Relaxed surfaces of Au3Ag3In (P63/m)

Miller indices refer to the conventional cell with roughly a = 7.8 Å, c = 4.8 Å. A slab's termination, or an adsorbate's site, needn't be the most stable one. Unless it was free, the lattice is the bulk crystal's, which may come from another functional.

A (0001) slab (12 Ag, 12 Au and 4 In atoms), relaxed in r2SCAN:
28
Lattice="7.7538 0 0 -3.8769 6.715 0 0 0 21.6104" pbc="T T F"
In 0 4.477 7.07
Au 4.438 0.631 7.212
Ag -0.568 1.577 7.201
Au 2.204 2.556 7.212
Au 4.989 3.528 7.212
Ag 2.795 5.434 7.201
Ag -2.227 6.419 7.201
Ag 6.122 0.293 9.598
Ag 1.07 1.266 9.598
In 3.877 2.238 9.586
Au -1.09 3.188 9.626
Au 1.661 4.176 9.626
Ag 4.439 5.155 9.598
Au -0.571 6.065 9.626
Au 4.447 0.65 11.984
Ag -0.562 1.56 12.012
Au 2.216 2.539 11.984
Au 4.967 3.527 11.984
In 0 4.477 12.024
Ag 2.807 5.449 12.012
Ag -2.245 6.422 12.012
Ag 6.104 0.296 14.41
Ag 1.081 1.281 14.41
Au -1.112 3.187 14.399
Au 1.673 4.159 14.399
Ag 4.445 5.138 14.41
Au -0.561 6.084 14.399
In 3.877 2.238 14.541

A (0001) slab with H added as an adsorbate (12 Ag, 12 Au, 1 H and 4 In atoms), relaxed in r2SCAN with the first 14 atoms held:
29
Lattice="7.7538 0 0 -3.8769 6.715 0 0 0 21.6104" pbc="T T F"
In 0 4.477 5.82
Au 4.438 0.631 5.962
Ag -0.568 1.577 5.951
Au 2.204 2.556 5.962
Au 4.989 3.528 5.962
Ag 2.795 5.434 5.951
Ag -2.227 6.419 5.951
Ag 6.122 0.293 8.348
Ag 1.07 1.266 8.348
In 3.877 2.238 8.336
Ag 4.439 5.155 8.348
Au -1.09 3.188 8.376
Au 1.661 4.176 8.376
Au -0.571 6.065 8.376
Au 4.975 3.562 10.744
Ag -2.258 6.422 10.747
Au 4.406 0.652 10.772
Ag -0.564 1.558 10.764
Au 2.195 2.532 10.757
In -0.005 4.5 10.798
Ag 2.807 5.464 10.76
Ag 6.061 0.301 13.164
Ag 1.084 1.293 13.224
In 3.906 2.3 13.219
Au -1.069 3.145 13.161
Au 1.662 4.187 13.172
Ag 4.426 5.148 13.203
Au -0.534 6.07 13.326
H -2.064 6.394 14.152

A (0001) slab with H added as an adsorbate (12 Ag, 12 Au, 1 H and 4 In atoms), relaxed in r2SCAN with the first 14 atoms held:
29
Lattice="7.7538 0 0 -3.8769 6.715 0 0 0 21.6104" pbc="T T F"
In 0 4.477 5.82
Au 4.438 0.631 5.962
Ag -0.568 1.577 5.951
Au 2.204 2.556 5.962
Au 4.989 3.528 5.962
Ag 2.795 5.434 5.951
Ag -2.227 6.419 5.951
Ag 6.122 0.293 8.348
Ag 1.07 1.266 8.348
In 3.877 2.238 8.336
Ag 4.439 5.155 8.348
Au -1.09 3.188 8.376
Au 1.661 4.176 8.376
Au -0.571 6.065 8.376
In 0 4.477 10.748
Au 4.497 0.661 10.76
Ag -0.556 1.565 10.763
Au 2.201 2.49 10.76
Au 4.933 3.564 10.76
Ag 2.799 5.451 10.763
Ag -2.243 6.413 10.763
Au -1.143 3.242 13.142
Au 1.64 4.104 13.142
Au -0.498 6.083 13.142
Ag 6.095 0.31 13.239
Ag 1.098 1.281 13.239
Ag 4.437 5.123 13.239
In 3.877 2.238 13.268
H 0 0 14.123

A (0001) slab with Cl added as an adsorbate (12 Ag, 12 Au, 1 Cl and 4 In atoms), relaxed in r2SCAN with the first 14 atoms held:
29
Lattice="7.7538 0 0 -3.8769 6.715 0 0 0 21.6104" pbc="T T F"
In 0 4.477 5.82
Au 4.438 0.631 5.962
Ag -0.568 1.577 5.951
Au 2.204 2.556 5.962
Au 4.989 3.528 5.962
Ag 2.795 5.434 5.951
Ag -2.227 6.419 5.951
Ag 6.122 0.293 8.348
Ag 1.07 1.266 8.348
In 3.877 2.238 8.336
Ag 4.439 5.155 8.348
Au -1.09 3.188 8.376
Au 1.661 4.176 8.376
Au -0.571 6.065 8.376
In 0 4.477 10.723
Au 4.487 0.66 10.754
Ag -0.55 1.556 10.785
Au 2.204 2.499 10.755
Au 4.938 3.557 10.754
Ag 2.804 5.461 10.785
Ag -2.255 6.413 10.785
Au -1.111 3.232 13.122
Au 1.633 4.137 13.122
Au -0.523 6.062 13.122
Ag 6.043 0.335 13.21
Ag 1.145 1.315 13.211
Ag 4.443 5.066 13.211
In 3.877 2.239 13.266
Cl 0 0 15.162

A (0001) slab with Cl added as an adsorbate (12 Ag, 12 Au, 1 Cl and 4 In atoms), relaxed in r2SCAN with the first 14 atoms held:
29
Lattice="7.7538 0 0 -3.8769 6.715 0 0 0 21.6104" pbc="T T F"
In 0 4.477 5.82
Au 4.438 0.631 5.962
Ag -0.568 1.577 5.951
Au 2.204 2.556 5.962
Au 4.989 3.528 5.962
Ag 2.795 5.434 5.951
Ag -2.227 6.419 5.951
Ag 6.122 0.293 8.348
Ag 1.07 1.266 8.348
In 3.877 2.238 8.336
Ag 4.439 5.155 8.348
Au -1.09 3.188 8.376
Au 1.661 4.176 8.376
Au -0.571 6.065 8.376
Au 4.968 3.551 10.68
In 0.001 4.443 10.749
Ag 2.777 5.463 10.737
Au 4.386 0.677 10.802
Ag -0.573 1.55 10.767
Au 2.196 2.525 10.791
Ag -2.274 6.418 10.777
Ag 6.047 0.258 13.149
Ag 4.413 5.128 13.129
Au -0.527 5.852 13.054
Ag 0.969 1.271 13.178
Au -1.192 3.105 13.204
Au 1.715 4.12 13.174
In 3.888 2.296 13.348
Cl 2.679 0.824 15.208
